Relaxed structures: amorphous SiO2/HfO2 with an oxide layer of 75% Sr and 25% Na

Each slab has the added oxide between SiO2 below and HfO2 above. Learned potentials melted, quenched and relaxed it. DFT then relaxed only its middle, for up to 12 steps.

A slab (Hf24Na2O103Si24Sr6), relaxed in r2SCAN:
159
Lattice="10.5 0 0 0 10.5 0 0 0 29" pbc="T T F"
O 2.177 1.953 5.018
O 4.917 3.121 5.28
O 10.025 1.533 5.436
O 7.594 2.522 5.533
O 1.139 9.95 5.538
O 7.888 10.375 5.665
Si 1.027 1.058 5.797
Si 3.613 2.255 5.791
O 4.228 0.771 5.965
Si 8.544 1.323 6.081
Si 6.32 3.353 6.117
O 6.665 4.953 6.125
O 7.317 7.693 6.062
O 0.892 7.412 6.277
O 9.104 5.886 6.398
O 3.289 8.769 6.416
O 0.946 4.78 6.619
Si 1.653 8.799 6.585
Si 7.544 6.204 6.705
Si 7.343 9.203 6.665
Si 0.102 6.146 6.927
Si 4.272 9.977 6.935
O 3.107 3.1 7.091
O 5.803 9.532 7.057
O 1.308 1.248 7.402
O 6.145 2.661 7.596
Si 2.081 4.221 7.627
O 8.712 1.345 7.726
O 8.376 9.32 7.946
O 3.034 5.487 7.982
O 1.35 9.315 8.127
O 3.615 0.023 8.32
O 7.179 6.339 8.284
Si 2.012 0.276 8.513
O 10.498 6.438 8.507
Si 8.544 0.18 8.85
O 1.37 3.82 9.038
O 5.305 4.353 9.05
Si 6.146 2.963 9.239
Si 4.087 5.331 9.207
O 4.771 6.795 9.467
Si 6.404 6.774 9.672
O 7.232 0.253 9.76
O 9.791 0.222 9.869
O 7.575 3.068 9.887
O 1.859 0.785 10.004
Si 10.382 6.706 10.085
O 5.17 2.001 10.23
O 6.748 8.265 10.294
Si 1.668 4.411 10.54
O 3.279 4.796 10.525
O 10.364 8.249 10.563
O 9.056 6.065 10.705
O 1.16 5.984 10.752
O 6.584 5.752 10.928
Si 7.031 9.704 10.971
O 2.842 8.939 11.072
Si 10.018 9.698 11.128
Si 2.311 10.375 11.297
Sr 9.244 2.588 11.473
O 0.998 3.5 11.626
Si 5 1.361 11.716
Si 7.94 5.705 11.845
O 8.495 9.695 11.823
O 5.955 10.47 11.913
O 3.438 0.872 12.003
Sr 3.456 6.936 12.016
O 0.738 10.308 12.01
O 8.389 4.447 12.682
O 7.719 7.019 12.839
O 5.433 2.331 12.94
Na 2.03 2.233 13.085
O 3.402 4.415 13.28
O 5.103 7.979 13.555
Si 6.432 7.163 13.931
O 1.841 6.929 13.99
O 9.464 1.417 14.21
Hf 5.033 3.78 14.32
O 6.029 5.628 14.298
Sr 9.846 7.38 14.447
Hf 2.041 5.038 14.594
Sr 7.5 10.428 14.607
Na 9.176 3.584 14.7
O 1.584 0.576 14.762
O 1.331 3.158 14.962
Si 10.482 0.502 15.084
O 7.224 7.905 15.145
O 9.795 9.554 15.152
O 6.794 3.417 15.482
O 0.078 5.335 15.505
Sr 3.448 8.147 15.518
O 3.978 2.698 15.662
O 3.653 5.398 15.686
Hf 2.225 1.936 16.23
O 0.155 0.986 16.746
Sr 7.025 6.047 16.689
O 3.343 0.113 16.849
O 7.137 0.972 16.839
Hf 7.006 2.968 17.306
O 8.746 4.047 17.43
Hf 0.04 5.044 17.409
O 9.319 6.772 17.418
O 4.806 6.907 17.449
O 1.885 6.493 17.498
O 1.895 3.827 17.552
Hf 3.64 4.985 17.607
O 5.492 4.229 17.825
Hf 10.445 0.268 18.614
O 8.634 9.424 18.649
Hf 3.838 0.112 18.691
Hf 7.148 0.244 18.656
O 5.66 9.402 18.696
O 5.424 1.578 18.842
O 1.884 1.169 18.891
O 8.825 1.572 18.906
O 0.449 8.773 19.087
Hf 5.181 7.522 19.235
Hf 9.062 7.516 19.172
O 7.127 6.767 19.279
Hf 1.845 7.359 19.251
O 3.35 8.699 19.322
O 0.119 5.973 19.498
O 3.597 5.968 19.524
O 7.134 3.409 20.317
O 0.135 3.313 20.383
O 3.606 3.337 20.351
O 0.051 0.783 20.652
O 3.682 0.839 20.685
O 7.108 0.824 20.683
Hf 1.88 2.275 20.771
Hf 5.362 2.344 20.818
Hf 8.879 2.337 20.848
O 5.356 6.75 21.24
O 8.869 6.746 21.245
O 1.855 6.751 21.246
Hf 0.126 5.213 21.444
Hf 3.626 5.216 21.443
Hf 7.131 5.214 21.442
O 1.875 4.227 21.941
O 5.376 4.23 21.94
O 8.875 4.223 21.95
O 1.859 9.321 21.922
O 5.365 9.322 21.911
O 8.86 9.317 21.925
Hf 0.105 10.419 22.47
Hf 3.607 10.422 22.459
Hf 7.108 10.421 22.471
O 1.865 1.257 22.625
O 5.364 1.257 22.627
O 8.866 1.253 22.643
Hf 5.363 7.658 23.046
Hf 8.866 7.649 23.053
Hf 1.862 7.653 23.051
O 0.116 6.399 23.189
O 3.616 6.402 23.183
O 7.116 6.404 23.18
O 0.111 8.839 23.771
O 3.618 8.844 23.763
O 7.105 8.842 23.771

A slab (Hf24Na2O103Si24Sr6), relaxed in r2SCAN:
159
Lattice="10.5 0 0 0 10.5 0 0 0 29" pbc="T T F"
O 7.251 0.693 5.394
O 0.292 7.362 5.425
O 4.544 0.043 5.478
O 1.915 9.595 5.55
O 9.718 9.804 5.51
O 3.735 7.748 5.619
O 0.119 4.393 5.843
O 5.562 2.706 5.868
Si 5.759 1.071 6.031
Si 0.486 8.895 5.994
Si 3.477 9.357 6
Si 8.717 0.44 6.126
O 9.642 1.796 6.124
O 4.323 5.068 6.124
Si 0.344 5.976 6.321
Si 3.5 6.407 6.581
Si 5.507 4.121 6.74
Si 10.071 3.192 6.837
O 1.92 6.02 6.799
O 6.832 5.11 6.871
O 9.479 6.137 7.251
O 5.866 0.78 7.627
O 8.721 3.647 7.601
O 0.529 8.757 7.628
O 3.595 9.379 7.628
O 8.28 10.356 7.597
Si 8.234 5.179 7.738
O 4.152 6.838 8.008
O 6.113 8.684 8.014
O 0.654 3.058 8.053
O 5.189 3.599 8.248
Si 6.819 10.139 8.281
Si 4.563 8.34 8.432
O 0.574 0.648 8.624
Na 2.881 2.328 8.758
Si 0.458 9.596 9.001
O 7.98 5.877 9.103
Si 0.079 2.124 9.598
Si 5.463 4.089 9.789
O 9.664 8.98 9.79
O 6.982 10.382 9.844
O 1.703 9.011 9.914
O 4.326 8.723 9.974
O 9.211 1.305 10.232
O 6.705 3.203 10.34
O 9.957 3.609 10.269
O 5.78 5.634 10.255
O 4.082 3.612 10.488
Si 7.319 6.195 10.506
O 1.439 1.973 10.571
Si 8.02 0.465 10.93
O 7.577 7.729 10.882
Si 3.002 9.051 10.882
Na 1.208 6.237 11.025
Si 9.065 8.418 11.215
O 3.043 0.035 11.549
O 8.145 5.308 11.537
Si 9.381 4.225 11.666
Si 6.879 2.833 11.929
O 2.955 7.788 11.897
O 8.639 9.838 11.941
O 6.998 1.226 11.986
Si 2.048 1.317 11.966
O 10.024 7.45 12.01
Si 3.973 3.726 12.144
O 3.418 5.214 12.374
O 8.385 3.159 12.503
O 0.081 4.817 12.506
O 3.056 2.485 12.57
O 5.566 3.522 12.651
O 0.967 0.864 13.02
Si 3.289 6.705 13.134
Sr 9.289 1.319 14.048
Hf 10.373 6.414 13.989
O 1.935 6.725 13.979
O 4.53 6.995 14.053
O 8.592 5.482 14.641
O 10.217 8.163 14.73
Sr 6.144 5.473 14.928
Sr 1.545 9.843 15.006
O 3.71 4.105 15.223
O 5.842 2.264 15.432
O 10.482 2.824 15.518
O 0.496 5.267 15.624
O 3.043 1.742 15.725
Si 4.361 2.717 15.812
O 10.106 0.238 15.965
Hf 1.742 3.554 16.046
Hf 9.218 4.421 16.216
O 6.513 7.391 16.248
Sr 8.612 8.632 16.318
O 8.204 2.594 16.441
Sr 3.313 6.678 16.501
O 2.211 9.934 17.295
Hf 9.871 1.506 17.435
Hf 6.562 1.773 17.462
O 4.528 2.772 17.476
O 2.051 4.829 17.527
O 8.123 5.548 17.538
O 8.033 0.343 17.6
O 5.009 5.308 17.571
O 5.046 0.301 17.66
O 1.397 2.286 17.699
Hf 3.081 1.057 17.99
Hf 6.228 6.847 18.076
O 9.843 3.548 18.186
O 4.439 7.906 18.394
O 9.672 8.52 18.478
O 6.786 3.157 18.881
O 6.903 8.463 19.081
Hf 4.706 4.146 19.215
Sr 1.462 8.611 19.204
Hf 1.489 4.085 19.272
Hf 8.411 4.549 19.291
Hf 5.135 9.579 19.286
Hf 8.48 9.786 19.328
O 10.014 0.68 19.448
O 3.121 2.852 19.508
O 3.297 0.048 19.723
O 6.655 0.416 19.814
O 3.126 5.416 19.774
O 10.246 5.405 19.816
O 6.637 5.597 19.774
O 1.438 4.355 21.405
O 4.938 4.353 21.403
O 8.435 4.356 21.406
O 1.439 9.606 21.402
O 4.936 9.602 21.404
O 8.435 9.605 21.401
O 1.438 1.632 21.598
O 4.937 1.629 21.598
O 8.437 1.631 21.597
O 1.436 6.881 21.596
O 4.937 6.878 21.598
O 8.436 6.88 21.597
Hf 3.186 0.515 21.889
Hf 6.686 0.515 21.888
Hf 10.187 0.518 21.885
Hf 3.186 5.764 21.886
Hf 6.686 5.764 21.889
Hf 10.186 5.766 21.889
Hf 1.438 3.101 22.989
Hf 4.938 3.1 22.987
Hf 8.437 3.1 22.988
Hf 4.937 8.348 22.987
Hf 1.438 8.351 22.985
Hf 8.437 8.351 22.985
O 3.187 1.951 23.416
O 6.688 1.951 23.414
O 10.187 1.952 23.413
O 3.188 4.392 23.36
O 6.684 4.391 23.361
O 10.187 4.394 23.362
O 3.186 7.2 23.411
O 6.687 7.201 23.414
O 10.187 7.204 23.413
O 3.186 9.641 23.361
O 6.687 9.642 23.36
O 10.186 9.644 23.355

A slab (Hf24Na2O103Si24Sr6), relaxed in r2SCAN:
159
Lattice="10.5 0 0 0 10.5 0 0 0 29" pbc="T T F"
O 6.674 5.241 5.34
O 9.338 4.465 5.481
O 5.724 2.921 5.584
O 8.583 6.984 5.569
O 5.652 0.36 5.714
O 3.814 4.537 5.795
O 0.122 8.522 5.812
O 7.84 9.416 5.808
O 0.932 2.723 5.857
Si 5.435 4.437 6.039
Si 8.158 5.497 5.97
O 5.369 8.294 5.96
O 1.144 0.239 6.055
O 3.397 1.702 6.147
O 3.029 6.829 6.176
Si 9.041 8.372 6.226
Si 5.002 1.686 6.33
Si 0.051 3.935 6.434
Si 6.322 9.556 6.374
Si 1.845 1.586 6.557
O 1.177 5.092 6.657
O 2.973 9.179 6.701
Si 1.333 9.261 6.658
Si 2.759 5.348 6.758
Si 4.019 7.942 6.792
O 5.596 4.886 7.601
O 8.157 5.403 7.597
O 9.838 3.473 7.829
O 8.956 8.503 7.848
O 5.412 1.902 7.875
O 6.14 9.698 7.992
O 1.737 1.59 8.177
O 4.577 7.365 8.229
O 0.969 8.95 8.215
O 3.217 5.222 8.341
Si 8.679 4.283 8.648
Si 4.744 5.787 8.654
O 9.903 0.354 8.91
Si 9.995 9.21 8.86
O 7.448 3.324 9.106
Si 6.125 2.303 9.296
Si 0.752 1.256 9.427
Si 5.869 9.854 9.577
O 9.344 5.179 9.808
O 6.631 0.788 9.92
O 4.276 9.897 9.986
O 5.309 5.618 10.122
O 0.078 2.486 10.321
O 5.049 2.894 10.261
O 6.647 8.654 10.395
O 9.919 8.729 10.364
O 1.79 0.525 10.454
O 2.119 8.557 11.016
Si 2.968 9.956 11.002
Si 9.513 5.896 11.228
O 0.386 6.709 11.495
Si 0.584 8.323 11.507
O 8.271 6.837 11.628
Si 5.465 5.237 11.711
Si 10.156 3.064 11.794
Si 6.924 7.8 11.808
Sr 8.571 10.464 11.851
O 6.782 4.28 12.015
Sr 3.945 2.33 12.175
O 8.734 2.383 12.199
O 9.835 4.614 12.197
O 5.785 6.76 12.269
O 4.202 4.703 12.521
O 3.435 10.427 12.457
O 0.94 2.671 12.712
O 0.083 9.147 12.748
Si 7.317 3.023 12.929
O 7.135 8.944 12.885
O 6.365 1.742 13
Na 1.443 10.12 14.113
Sr 5.542 10.184 14.236
Si 1.07 2.562 14.341
O 7.801 3.647 14.352
O 2.679 2.443 14.621
Sr 3.596 5.067 14.787
O 0.177 1.345 14.901
Sr 9.782 5.859 14.895
O 0.463 3.785 15.21
O 1.598 6.479 15.251
O 3.991 8.41 15.287
O 5.92 5.738 15.516
O 5.185 2.907 15.624
O 6.71 8.932 15.901
Hf 6.786 4.018 16.069
O 0.844 9.248 16.209
Hf 5.567 7.535 16.326
Hf 2.312 7.888 16.274
Hf 3.5 2.201 16.587
Hf 10.26 2.37 16.706
O 8.53 5.009 16.747
O 8.162 2.404 17.229
O 1.62 1.905 17.279
O 3.737 6.847 17.298
O 4.281 0.583 17.363
O 9.052 7.919 17.641
O 3.716 3.816 17.676
O 9.901 0.63 17.935
Hf 0.022 9.171 17.982
O 10.451 3.825 18.172
O 6.485 4.457 18.208
O 1.683 8.012 18.422
O 5.893 7.506 18.452
Hf 8.547 4.317 18.615
Hf 8.027 1.031 18.817
O 6.7 9.961 19.003
Hf 3.938 7.481 19.14
Hf 7.796 7.945 19.139
Hf 4.948 0.498 19.238
O 6.231 2.075 19.177
Hf 4.896 3.854 19.241
Na 0.687 6.111 19.446
Sr 1.117 2.263 19.662
O 8.66 6.048 19.698
O 3.714 2.209 19.826
O 8.891 2.482 19.845
O 3.82 5.645 19.833
O 3.817 9.379 19.806
O 9.067 9.395 19.77
O 5.114 0.591 21.446
O 5.108 4.094 21.442
O 10.359 4.108 21.448
O 5.115 7.589 21.449
O 10.365 0.599 21.451
O 10.367 7.613 21.458
O 2.584 0.597 21.643
O 7.834 0.598 21.647
O 2.579 4.097 21.634
O 7.831 4.103 21.641
O 2.585 7.6 21.646
O 7.837 7.602 21.653
Hf 3.695 2.348 21.923
Hf 8.944 2.352 21.928
Hf 3.699 5.846 21.925
Hf 8.949 5.852 21.937
Hf 3.7 9.347 21.93
Hf 8.953 9.352 21.942
Hf 1.111 0.601 23.036
Hf 6.36 0.595 23.034
Hf 1.111 4.101 23.031
Hf 6.356 4.096 23.029
Hf 1.117 7.602 23.041
Hf 6.362 7.595 23.038
O 5.059 2.347 23.4
O 10.31 2.359 23.402
O 5.064 5.84 23.403
O 10.318 5.856 23.411
O 5.065 9.344 23.407
O 10.316 9.36 23.422
O 7.502 2.348 23.453
O 2.254 2.351 23.453
O 2.261 5.846 23.452
O 7.506 5.845 23.462
O 7.506 9.348 23.464
O 2.26 9.352 23.458

A slab (Hf24Na2O103Si24Sr6), relaxed in r2SCAN:
159
Lattice="10.5 0 0 0 10.5 0 0 0 29" pbc="T T F"
O 9.456 5.36 5.4
O 6.75 5.894 5.421
O 4.896 7.964 5.396
O 4.37 0.25 5.696
O 0.571 7.324 5.696
O 1.628 4.806 5.782
O 2.514 9.02 5.797
O 4.18 5.397 5.854
Si 5.356 6.507 6.015
O 3.513 2.834 6.141
Si 0.357 5.767 6.135
Si 4.083 9.208 6.12
O 6.089 2.103 6.163
Si 8.049 5.33 6.226
O 0.042 10.028 6.15
Si 1.043 8.726 6.357
Si 4.574 1.642 6.514
Si 3.06 4.377 6.455
O 7.927 3.803 6.735
O 8.487 1.21 6.932
Si 7.349 2.369 7.143
Si 9.803 0.37 7.354
O 8.207 6.273 7.547
O 5.62 6.753 7.597
O 4.476 9.098 7.701
O 0.142 5.611 7.756
O 1.114 8.47 7.949
O 4.504 1.344 8.119
O 0.369 1.413 8.059
O 2.906 4.525 8.078
Si 4.758 7.742 8.535
O 9.441 9.755 8.483
O 6.78 2.412 8.679
Si 9.351 6.058 8.661
O 3.315 7.041 8.701
Si 0.017 8.71 9.107
Si 5.532 1.662 9.347
Si 3.108 5.599 9.267
O 9.489 7.462 9.354
Si 0.279 1.698 9.715
O 8.935 4.87 9.658
O 5.874 0.247 9.992
O 5.375 8.184 9.966
Na 2.714 2.968 10.123
O 0.445 3.29 10.119
O 4.413 5.189 10.072
O 1.752 5.723 10.102
O 1.571 0.958 10.401
O 9.374 1.242 10.369
O 4.936 2.728 10.38
O 0.786 8.312 10.577
Si 5.141 9.562 10.822
Si 9.822 4.291 10.871
O 3.534 9.817 10.921
Si 4.97 4.158 11.222
Si 1.067 6.728 11.171
O 10.372 5.645 11.642
Si 2.51 0.348 11.667
Si 8.908 1.68 11.912
O 9.027 3.339 11.902
O 6.205 4.615 12.029
O 3.587 4.048 12.148
O 7.447 1.114 12.268
O 3.475 1.524 12.26
O 5.764 9.586 12.305
O 1.966 6.935 12.439
O 9.958 1.092 12.928
Na 10.391 9.057 12.91
O 1.754 10.308 12.939
Si 7.067 10.238 13.144
Si 3.324 2.848 13.268
O 8.218 9.158 13.281
O 1.771 2.859 13.736
O 4.078 7.573 13.899
Si 2.573 7.049 13.976
Sr 5.235 5.421 14.089
O 4.449 2.925 14.376
Hf 0.723 1.241 14.501
Sr 4.099 9.917 14.486
O 6.486 0.139 14.611
O 1.55 8.142 14.598
Sr 0.21 4.653 14.831
O 2.487 5.658 14.789
O 2.204 0.57 15.705
O 10.17 2.384 15.668
Sr 8.222 8.858 15.726
O 10.24 10.244 15.695
Sr 6.284 2.432 15.947
O 9.786 6.551 15.928
O 6.51 5.012 16.014
Hf 1.374 9.102 16.301
O 3.312 9.261 16.817
Sr 2.863 5.841 17.354
Hf 9.944 1.183 17.468
O 8.193 2.214 17.518
O 4.515 1.791 17.566
O 4.948 6.978 17.609
O 1.367 2.12 17.714
O 7.992 7.481 17.702
O 1.144 7.61 17.665
Hf 2.89 0.619 17.843
Hf 6.642 5.853 17.767
Hf 9.873 6.354 17.85
O 0.678 4.819 18.105
O 8.831 10.058 18.101
O 0.955 10.162 18.145
O 8.486 4.971 18.433
O 6.102 4.126 18.667
O 6.172 9.496 18.899
O 3.176 4.158 19.003
Hf 7.999 3.14 19.215
Hf 4.721 8.197 19.174
Hf 4.686 2.834 19.263
Hf 1.374 3.334 19.256
Hf 7.94 8.778 19.293
O 3.175 9.615 19.307
O 9.91 2.215 19.524
Hf 1.42 8.589 19.462
O 9.942 7.58 19.642
O 2.903 1.72 19.703
O 6.438 7.036 19.73
O 2.861 7.123 19.672
O 6.471 1.887 19.756
O 1.177 0.026 21.277
O 4.687 0.026 21.279
O 8.178 0.024 21.282
O 1.177 5.276 21.278
O 4.684 5.277 21.28
O 8.178 5.273 21.281
O 1.177 2.55 21.47
O 8.176 2.549 21.478
O 4.679 2.551 21.472
O 1.179 7.801 21.47
O 4.681 7.801 21.473
O 8.18 7.8 21.476
Hf 2.929 1.437 21.761
Hf 6.428 1.434 21.767
Hf 9.927 1.434 21.764
Hf 2.93 6.687 21.762
Hf 6.43 6.684 21.765
Hf 9.928 6.685 21.763
Hf 1.178 4.021 22.859
Hf 4.679 4.02 22.862
Hf 8.178 4.02 22.865
Hf 1.181 9.271 22.86
Hf 4.683 9.271 22.862
Hf 8.181 9.27 22.864
O 2.93 0.063 23.23
O 6.429 0.061 23.24
O 9.929 0.062 23.237
O 2.928 5.313 23.231
O 6.428 5.311 23.239
O 9.927 5.313 23.236
O 2.927 2.873 23.285
O 6.426 2.87 23.292
O 9.929 2.872 23.289
O 2.93 8.123 23.287
O 6.43 8.12 23.291
O 9.932 8.122 23.288

A slab (Hf24Na2O103Si24Sr6), relaxed in r2SCAN:
159
Lattice="10.5 0 0 0 10.5 0 0 0 29" pbc="T T F"
O 3.771 7.743 5.344
O 9.585 5.311 5.447
O 9.933 0.17 5.622
O 9.465 2.635 5.57
O 1.26 6.575 5.621
O 5.697 9.625 5.625
O 1.648 9.165 5.722
O 7.476 1.032 5.985
Si 2.315 7.725 6.04
O 9.752 8.157 6
O 6.062 6.858 6.115
Si 5.131 8.196 6.131
Si 10.224 6.617 6.186
Si 9.016 1.282 6.338
O 4.958 1.707 6.321
Si 0.182 9.459 6.338
Si 6.038 0.501 6.447
Si 9.757 3.975 6.376
O 5.662 4.224 6.689
O 0.708 3.971 7.093
Si 4.71 3.021 7.259
O 3.136 3.356 7.287
Si 5.891 5.716 7.289
O 8.655 4.036 7.564
O 2.402 7.455 7.65
O 4.741 8.423 7.702
O 9.818 6.382 7.757
O 0.458 9.829 7.914
O 6.136 0.165 8.007
O 9.345 1.273 7.959
Si 1.774 3.389 8.158
O 4.539 5.926 8.181
O 7.151 5.95 8.278
Si 8.667 5.42 8.398
Si 3.788 7.325 8.457
O 1.317 1.88 8.589
Si 0.189 0.711 8.748
O 5.104 2.772 8.804
O 1.982 4.271 9.5
Si 6.042 10.38 9.588
O 9.023 4.948 9.898
O 3.621 7.679 10.023
O 4.444 10.154 9.957
O 7.1 9.311 10.184
O 10.292 0.652 10.255
O 6.542 1.248 10.301
Si 5.724 2.62 10.319
O 6.735 3.878 10.624
Si 3.491 9.146 10.869
Si 8.313 4 11.043
O 1.888 9.559 10.974
Si 1.668 4.299 11.129
O 9.641 8.955 11.332
Si 10.288 1.742 11.449
O 8.851 2.492 11.361
O 0.874 2.884 11.366
Na 9.644 6.691 11.445
O 1.034 5.643 11.623
Si 7.957 9.022 11.624
O 4.829 2.42 11.675
Sr 5.393 6.652 11.835
O 3.007 4.068 12.046
O 7.553 7.527 11.969
Si 0.539 9.518 11.99
O 4.253 8.926 12.234
O 8.661 4.878 12.301
O 0.137 0.611 12.588
O 7.635 10.08 12.791
Si 3.781 2.906 12.889
O 0.947 8.747 13.32
Sr 5.356 0.162 13.426
O 3.141 1.581 13.559
O 6.671 5.373 13.737
O 4.029 6.574 13.792
Si 8.275 5.199 13.861
Sr 1.465 6.261 13.937
O 4.517 3.611 14.157
Na 8.329 1.234 14.354
O 9.196 6.395 14.379
O 8.68 3.768 14.592
O 0.989 3.877 14.617
Sr 1.217 0.203 14.747
Hf 5.004 5.462 14.928
Si 10.122 3.507 15.38
Sr 8.12 8.32 15.4
O 6.488 0.19 15.641
O 10.088 1.901 15.673
Sr 2.818 2.956 16.074
O 9.95 9.799 16.087
O 6.349 6.336 16.194
O 3.427 5.285 16.257
O 10.078 4.49 16.689
Hf 9.798 0.573 17.521
Hf 6.44 0.826 17.47
O 4.905 2.225 17.483
O 1.131 1.526 17.739
O 8.197 2.001 17.667
O 8.4 7.24 17.791
O 4.598 7.335 17.926
O 1.218 6.702 17.97
Hf 3.16 5.85 18.132
Hf 6.444 6.219 18.127
O 7.974 10.022 18.137
Hf 9.831 5.695 18.19
O 2.616 3.941 18.555
O 7.87 4.838 18.652
O 5.435 10.134 18.679
O 5.013 4.899 18.815
O 2.72 9.428 19.035
O 10.274 9.508 18.976
Hf 1.23 2.651 19.349
Hf 4.596 2.967 19.284
Hf 8.441 8.535 19.349
Hf 8.358 3.034 19.387
O 10.249 4.16 19.382
Hf 1.252 8.234 19.412
Hf 4.494 8.659 19.415
O 6.473 2.186 19.801
O 6.554 7.508 19.773
O 9.893 1.696 19.859
O 2.96 6.976 19.947
O 9.92 7.077 19.915
O 3.021 1.847 19.953
O 1.22 3.07 21.528
O 4.726 3.069 21.522
O 8.225 3.07 21.525
O 1.225 8.32 21.538
O 4.727 8.321 21.539
O 8.229 8.323 21.54
O 1.225 0.543 21.726
O 4.725 0.541 21.725
O 8.225 0.542 21.733
O 1.227 5.794 21.726
O 4.726 5.795 21.722
O 8.226 5.797 21.727
Hf 2.975 1.659 22.009
Hf 6.475 1.657 22.01
Hf 9.974 1.66 22.014
Hf 2.977 6.912 22.019
Hf 6.476 6.912 22.019
Hf 9.976 6.913 22.02
Hf 1.225 4.323 23.113
Hf 4.725 4.322 23.107
Hf 8.223 4.321 23.111
Hf 1.225 9.577 23.121
Hf 4.724 9.576 23.122
Hf 8.225 9.574 23.125
O 2.975 0.226 23.543
O 6.472 0.223 23.546
O 9.976 0.225 23.547
O 2.976 3.03 23.478
O 6.474 3.028 23.479
O 9.972 3.03 23.486
O 2.977 5.47 23.54
O 6.473 5.469 23.54
O 9.975 5.47 23.54
O 2.975 8.282 23.492
O 6.477 8.28 23.494
O 9.978 8.282 23.496

A slab (Hf24Na2O103Si24Sr6), relaxed in r2SCAN:
159
Lattice="10.5 0 0 0 10.5 0 0 0 29" pbc="T T F"
O 0.125 0.099 5.241
O 0.422 7.996 5.299
O 2.744 9.601 5.448
O 8.546 9.056 5.545
O 8.246 1.367 5.666
Si 1.164 9.407 5.707
O 7.656 3.997 5.85
O 8.871 6.288 5.808
Si 9.131 0.048 5.948
Si 9.46 7.758 6.029
O 4.395 0.877 6.398
O 6.388 6.367 6.385
O 4.925 8.612 6.463
Si 7.702 5.45 6.584
Si 3.871 9.848 6.633
Si 7.792 2.586 6.655
O 3.899 6.18 7.106
Si 5.206 7.167 7.146
O 3.931 3.467 7.209
O 6.352 2.299 7.309
O 1.158 9.436 7.319
Si 4.771 2.083 7.441
O 9.299 10.493 7.577
O 9.624 7.905 7.664
O 8.867 2.793 7.867
Si 3.706 4.853 8.041
Si 10.282 9.322 8.125
O 7.91 5.144 8.19
O 3.472 9.816 8.221
O 2.251 5.004 8.74
O 5.641 7.363 8.711
O 4.45 1.598 8.954
Si 8.786 3.986 8.977
O 4.794 4.986 9.322
O 10.26 4.417 9.416
Si 3.497 0.294 9.522
O 10.36 9.384 9.711
Si 5.458 6.371 9.945
O 2.099 0.919 10.04
Si 1.294 4.616 9.992
O 7.814 3.57 10.203
O 6.917 6.076 10.642
O 1.923 3.359 10.74
O 4.098 9.818 10.69
Na 8.23 1.315 10.878
O 1.265 5.926 10.96
O 4.508 7.099 10.999
Si 7.562 4.773 11.315
Si 10.015 9.454 11.324
Si 1.357 1.497 11.457
O 10.356 2.38 11.548
Si 3.968 8.503 11.711
O 8.502 9.798 11.673
O 0.567 0.046 11.912
O 9.02 4.806 12.035
O 10.339 7.973 11.966
O 2.403 8.122 11.992
Si 1.176 7.076 12.087
Sr 3.899 3.344 12.15
O 6.447 4.205 12.316
Si 9.699 3.401 12.606
O 2.352 1.649 12.698
O 4.762 8.765 13.041
O 8.37 2.5 13.082
Si 6.922 3.179 13.548
Sr 7.008 8.972 13.494
O 1.087 6.357 13.558
O 5.623 2.333 13.718
O 0.176 3.884 13.814
O 2.876 4.397 14.082
Si 1.414 4.941 14.341
O 7.612 6.871 14.451
O 7.513 4.153 14.691
Sr 1.906 0.234 14.783
Si 7.199 5.639 15.365
O 4.105 0.616 15.507
Sr 4.29 3.166 15.769
O 1.04 5.24 15.906
Sr 9.881 7.288 15.854
O 5.733 5.456 16.035
Na 4.507 7.464 15.976
O 6.222 9.348 15.997
Sr 9.588 3.41 16.126
Si 5.483 0.294 16.201
O 1.208 8.768 16.237
O 6.452 1.609 16.26
O 1.067 2.035 16.274
O 8.194 5.565 16.661
O 8.444 7.968 17.768
O 5.3 0.155 17.882
O 2.827 3.596 17.879
O 3.026 7.037 17.861
O 0.163 0.101 18.016
O 7.993 3.381 18.015
O 5.454 3.569 17.971
Hf 1.728 5.391 18.006
O 2.653 0.151 18.056
O 7.891 0.211 18.143
Hf 6.607 5.23 18.102
O 5.822 7.127 18.088
Hf 1.378 1.812 18.191
Hf 1.385 8.946 18.177
Hf 6.731 8.968 18.196
O 0.352 6.86 18.317
Hf 6.648 1.853 18.351
O 0.215 4.029 18.369
Hf 9.332 0.121 19.545
Hf 4.041 3.592 19.545
Hf 4.194 7.157 19.521
Hf 9.236 7.352 19.479
Hf 3.984 0.109 19.561
Hf 9.214 3.521 19.595
O 10.408 1.884 19.693
O 5.216 5.333 19.727
O 8.163 5.456 19.742
O 5.226 8.95 19.687
O 5.178 1.832 19.784
O 10.465 8.909 19.802
O 2.594 5.347 19.914
O 2.712 8.822 19.942
O 2.659 1.933 19.984
O 7.871 8.882 20.031
O 7.904 1.907 20.064
O 3.802 0.141 21.65
O 9.054 0.143 21.662
O 3.802 3.648 21.655
O 9.053 3.645 21.663
O 3.802 7.141 21.652
O 9.055 7.14 21.662
O 1.275 0.141 21.848
O 1.273 3.645 21.842
O 1.272 7.139 21.848
O 6.527 0.142 21.852
O 6.528 3.643 21.852
O 6.526 7.143 21.854
Hf 2.391 1.894 22.13
Hf 7.644 1.892 22.142
Hf 2.393 5.393 22.135
Hf 7.644 5.394 22.146
Hf 2.39 8.89 22.132
Hf 7.642 8.893 22.144
Hf 5.053 0.141 23.236
Hf 10.31 0.141 23.243
Hf 5.056 3.643 23.24
Hf 10.31 3.642 23.244
Hf 5.052 7.142 23.24
Hf 10.308 7.14 23.246
O 3.76 1.893 23.604
O 9.014 1.892 23.617
O 3.758 5.401 23.613
O 9.012 5.398 23.622
O 3.759 8.894 23.605
O 9.015 8.894 23.615
O 0.957 1.895 23.659
O 6.201 1.892 23.664
O 0.956 5.388 23.666
O 6.2 5.391 23.668
O 0.957 8.889 23.665
O 6.201 8.893 23.668
